Relaxed structures from a DFT study of the etch step (*Si)2(*SiH)SiH + HF(g) + NH3(g) → (*Si)2(*SiH)SiF + H2(g) + NH3(g) (HF replacing H, with NH3 as the proton's relay) on Si(100)-(2×1), with one H on each dimer atom

They can include metastable forms and reference structures, such as a clean host or a free molecule. Learned potentials proposed many of the starting structures, and made any amorphous part.

A slab (FH28NSi56), relaxed in r2SCAN+rVV10 with the first 32 atoms held:
86
Lattice="10.8715 0 0 0 10.8715 0 0 0 27.5" pbc="T T F"
H 0.806 0.806 6.005
H 6.239 0.804 6
H 1.912 1.912 6.005
H 7.35 1.914 6
H 3.524 3.524 6.005
H 8.957 3.522 6
H 4.63 4.63 6.005
H 10.068 4.632 6
H 0.804 6.239 6
H 6.242 6.242 6.005
H 7.348 7.348 6.005
H 1.914 7.35 6
H 3.522 8.957 6
H 8.959 8.959 6.005
H 4.632 10.068 6
H 10.066 10.066 6.005
Si 0 0 6.928
Si 5.436 0 6.928
Si 2.718 2.718 6.928
Si 8.154 2.718 6.928
Si 0 5.436 6.928
Si 5.436 5.436 6.928
Si 2.718 8.154 6.928
Si 8.154 8.154 6.928
Si 4.077 1.359 8.287
Si 9.513 1.359 8.287
Si 1.359 4.077 8.287
Si 6.795 4.077 8.287
Si 4.077 6.795 8.287
Si 9.513 6.795 8.287
Si 1.359 9.513 8.287
Si 6.795 9.513 8.287
Si 8.132 0.022 9.643
Si 5.458 2.696 9.643
Si 10.85 2.742 9.642
Si 8.178 5.414 9.641
Si 2.695 5.459 9.646
Si 0.024 8.13 9.646
Si 5.41 8.176 9.642
Si 2.74 10.846 9.642
Si 1.358 1.357 10.914
Si 4.079 4.08 10.921
Si 6.793 6.794 10.914
Si 9.516 9.515 10.921
Si 6.793 1.357 11.08
Si 9.521 4.085 11.079
Si 1.363 6.799 11.09
Si 4.063 9.499 11.083
Si 2.72 2.713 12.229
Si 5.432 5.446 12.238
Si 8.149 8.155 12.229
Si 0.01 10.868 12.238
Si 8.161 2.726 12.466
Si 0.006 5.442 12.493
Si 2.712 8.148 12.509
Si 5.424 10.86 12.466
Si 9.588 1.295 13.707
Si 3.996 1.415 13.711
Si 1.447 3.998 13.729
Si 6.731 4.152 13.707
Si 9.434 6.883 13.729
Si 6.85 9.432 13.711
Si 4.151 6.713 13.751
Si 1.277 9.587 13.752
Si 0.509 2.207 14.936
Si 4.96 3.186 14.912
Si 3.271 4.884 14.937
Si 7.643 5.945 14.937
Si 10.319 8.707 14.937
Si 8.622 10.396 14.912
Si 2.213 0.503 14.957
Si 5.939 7.649 14.957
F 2.325 7.762 16.221
H 0.124 2.599 16.33
H 5.337 2.813 16.309
H 8.034 5.559 16.33
H 8.248 10.773 16.309
H 2.595 0.149 16.355
H 2.961 5.167 16.363
H 5.585 8.031 16.355
H 10.601 8.398 16.364
H 0.201 5.62 16.58
H 1.7 7.137 16.667
N 0.688 6.122 17.316
H 1.146 5.427 17.893
H 10.851 6.579 17.878

A slab (FH28NSi56), relaxed in r2SCAN+rVV10 with the first 32 atoms held:
86
Lattice="10.8715 0 0 0 10.8715 0 0 0 27.5" pbc="T T F"
H 0.806 0.806 6.005
H 6.239 0.804 6
H 1.912 1.912 6.005
H 7.35 1.914 6
H 3.524 3.524 6.005
H 8.957 3.522 6
H 4.63 4.63 6.005
H 10.068 4.632 6
H 0.804 6.239 6
H 6.242 6.242 6.005
H 7.348 7.348 6.005
H 1.914 7.35 6
H 3.522 8.957 6
H 8.959 8.959 6.005
H 4.632 10.068 6
H 10.066 10.066 6.005
Si 0 0 6.928
Si 5.436 0 6.928
Si 2.718 2.718 6.928
Si 8.154 2.718 6.928
Si 0 5.436 6.928
Si 5.436 5.436 6.928
Si 2.718 8.154 6.928
Si 8.154 8.154 6.928
Si 4.077 1.359 8.287
Si 9.513 1.359 8.287
Si 1.359 4.077 8.287
Si 6.795 4.077 8.287
Si 4.077 6.795 8.287
Si 9.513 6.795 8.287
Si 1.359 9.513 8.287
Si 6.795 9.513 8.287
Si 8.131 0.025 9.644
Si 5.46 2.696 9.644
Si 10.846 2.742 9.642
Si 8.174 5.413 9.643
Si 2.696 5.46 9.644
Si 0.025 8.131 9.643
Si 5.413 8.175 9.644
Si 2.742 10.845 9.642
Si 1.357 1.357 10.91
Si 4.081 4.081 10.92
Si 6.793 6.793 10.921
Si 9.513 9.513 10.916
Si 6.796 1.361 11.085
Si 9.509 4.077 11.084
Si 1.361 6.796 11.085
Si 4.077 9.509 11.084
Si 0.001 0.001 12.231
Si 2.716 2.716 12.219
Si 5.438 5.437 12.248
Si 8.154 8.154 12.229
Si 8.149 2.723 12.492
Si 10.867 5.439 12.479
Si 2.723 8.149 12.492
Si 5.439 10.868 12.479
Si 9.587 1.282 13.724
Si 4.001 1.436 13.706
Si 1.436 4.002 13.707
Si 6.722 4.162 13.747
Si 4.162 6.722 13.747
Si 9.428 6.867 13.722
Si 6.867 9.428 13.722
Si 1.282 9.587 13.724
Si 2.214 0.512 14.93
Si 0.512 2.214 14.93
Si 4.922 3.217 14.939
Si 3.217 4.922 14.939
Si 10.36 8.658 14.936
Si 8.657 10.361 14.937
Si 7.653 5.95 14.972
Si 5.95 7.653 14.972
H 2.595 0.147 16.33
H 0.147 2.595 16.33
H 5.296 2.774 16.315
H 2.773 5.296 16.315
H 8.084 5.576 16.347
H 5.576 8.084 16.347
H 10.737 8.283 16.333
H 8.283 10.738 16.333
F 5.452 5.453 17.285
H 4.869 4.876 17.834
H 4.094 2.972 18.364
H 2.958 4.142 18.4
N 3.919 3.931 18.642
H 4.004 3.982 19.65

A slab (FH28NSi56), relaxed in r2SCAN+rVV10 with the first 32 atoms held:
86
Lattice="10.8715 0 0 0 10.8715 0 0 0 27.5" pbc="T T F"
H 0.806 0.806 6.005
H 6.239 0.804 6
H 1.912 1.912 6.005
H 7.35 1.914 6
H 3.524 3.524 6.005
H 8.957 3.522 6
H 4.63 4.63 6.005
H 10.068 4.632 6
H 0.804 6.239 6
H 6.242 6.242 6.005
H 7.348 7.348 6.005
H 1.914 7.35 6
H 3.522 8.957 6
H 8.959 8.959 6.005
H 4.632 10.068 6
H 10.066 10.066 6.005
Si 0 0 6.928
Si 5.436 0 6.928
Si 2.718 2.718 6.928
Si 8.154 2.718 6.928
Si 0 5.436 6.928
Si 5.436 5.436 6.928
Si 2.718 8.154 6.928
Si 8.154 8.154 6.928
Si 4.077 1.359 8.287
Si 9.513 1.359 8.287
Si 1.359 4.077 8.287
Si 6.795 4.077 8.287
Si 4.077 6.795 8.287
Si 9.513 6.795 8.287
Si 1.359 9.513 8.287
Si 6.795 9.513 8.287
Si 8.13 0.026 9.643
Si 5.459 2.699 9.644
Si 10.846 2.742 9.643
Si 8.173 5.413 9.644
Si 2.697 5.458 9.645
Si 0.027 8.13 9.641
Si 5.413 8.175 9.644
Si 2.742 10.845 9.641
Si 1.359 1.357 10.91
Si 4.081 4.081 10.924
Si 6.79 6.791 10.924
Si 9.515 9.512 10.91
Si 6.795 1.365 11.084
Si 9.507 4.076 11.084
Si 1.361 6.794 11.084
Si 4.078 9.51 11.084
Si 10.87 0.002 12.227
Si 2.719 2.711 12.223
Si 8.161 8.152 12.223
Si 5.435 5.437 12.256
Si 5.436 0.004 12.477
Si 8.146 2.726 12.496
Si 10.868 5.435 12.477
Si 2.723 8.149 12.49
Si 9.588 1.283 13.722
Si 4.008 1.442 13.721
Si 1.435 3.997 13.704
Si 9.431 6.865 13.72
Si 6.875 9.436 13.703
Si 1.282 9.589 13.717
Si 6.714 4.158 13.758
Si 4.152 6.721 13.757
Si 2.213 0.509 14.929
Si 0.51 2.213 14.933
Si 3.21 4.911 14.947
Si 5.962 7.662 14.947
Si 10.362 8.658 14.93
Si 8.659 10.362 14.932
Si 4.92 3.22 14.971
Si 7.653 5.951 14.97
H 2.587 0.125 16.327
H 0.139 2.591 16.33
H 2.737 5.259 16.318
H 5.615 8.134 16.319
H 10.744 8.284 16.328
H 8.279 10.733 16.329
H 5.281 2.803 16.355
H 8.07 5.591 16.353
F 5.334 5.536 17.225
H 3.218 7.684 17.259
H 4.676 6.189 17.575
N 3.631 7.231 18.068
H 2.875 6.808 18.594
H 4.041 7.958 18.643

A slab (FH28NSi56), relaxed in r2SCAN+rVV10 with the first 32 atoms held:
86
Lattice="10.8715 0 0 0 10.8715 0 0 0 27.5" pbc="T T F"
H 0.806 0.806 6.005
H 6.239 0.804 6
H 1.912 1.912 6.005
H 7.35 1.914 6
H 3.524 3.524 6.005
H 8.957 3.522 6
H 4.63 4.63 6.005
H 10.068 4.632 6
H 0.804 6.239 6
H 6.242 6.242 6.005
H 7.348 7.348 6.005
H 1.914 7.35 6
H 3.522 8.957 6
H 8.959 8.959 6.005
H 4.632 10.068 6
H 10.066 10.066 6.005
Si 0 0 6.928
Si 5.436 0 6.928
Si 2.718 2.718 6.928
Si 8.154 2.718 6.928
Si 0 5.436 6.928
Si 5.436 5.436 6.928
Si 2.718 8.154 6.928
Si 8.154 8.154 6.928
Si 4.077 1.359 8.287
Si 9.513 1.359 8.287
Si 1.359 4.077 8.287
Si 6.795 4.077 8.287
Si 4.077 6.795 8.287
Si 9.513 6.795 8.287
Si 1.359 9.513 8.287
Si 6.795 9.513 8.287
Si 8.129 0.027 9.642
Si 5.462 2.7 9.639
Si 10.843 2.742 9.647
Si 2.696 5.458 9.643
Si 0.028 8.129 9.637
Si 5.415 8.173 9.647
Si 2.741 10.845 9.64
Si 8.171 5.412 9.651
Si 1.363 1.357 10.91
Si 4.079 4.074 10.915
Si 6.78 6.785 10.938
Si 9.517 9.512 10.905
Si 6.799 1.372 11.081
Si 9.508 4.08 11.095
Si 1.349 6.787 11.079
Si 4.082 9.516 11.082
Si 10.861 0.012 12.224
Si 2.721 2.715 12.219
Si 8.171 8.147 12.22
Si 5.408 5.43 12.267
Si 5.443 0.014 12.474
Si 8.139 2.731 12.505
Si 0.028 5.404 12.492
Si 2.716 8.148 12.467
Si 9.607 1.308 13.734
Si 4.01 1.446 13.72
Si 1.55 4.049 13.724
Si 9.442 6.845 13.713
Si 6.903 9.461 13.688
Si 1.281 9.589 13.698
Si 6.678 4.146 13.77
Si 4.11 6.718 13.756
Si 2.205 0.517 14.908
Si 0.543 2.267 14.905
Si 7.634 5.957 14.945
Si 5.958 7.687 14.887
Si 10.364 8.653 14.912
Si 8.678 10.378 14.936
Si 4.886 3.213 15.011
Si 3.263 5.013 15.202
H 2.167 5.232 16.217
H 2.584 0.109 16.307
H 0.179 2.609 16.316
H 5.641 8.145 16.281
H 10.775 8.277 16.315
H 3.283 8.537 16.311
H 8.291 10.721 16.338
H 5.34 2.746 16.356
H 8.009 5.625 16.352
F 4.333 5.73 16.601
H 2.012 7.627 16.85
H 3.603 6.953 16.905
N 2.994 7.855 17.013
H 3.103 8.27 17.933
